Relaxed crystal structures

ZnF2 (P-3m1), relaxed in r2SCAN+rVV10:
{"group": "P-3m1", "cell": {"a": 3.114, "c": 4.21}, "sites": [["Zn", "1a", 0, 0, 0], ["F", "2d", "1/3", "2/3", 0.2288]]}
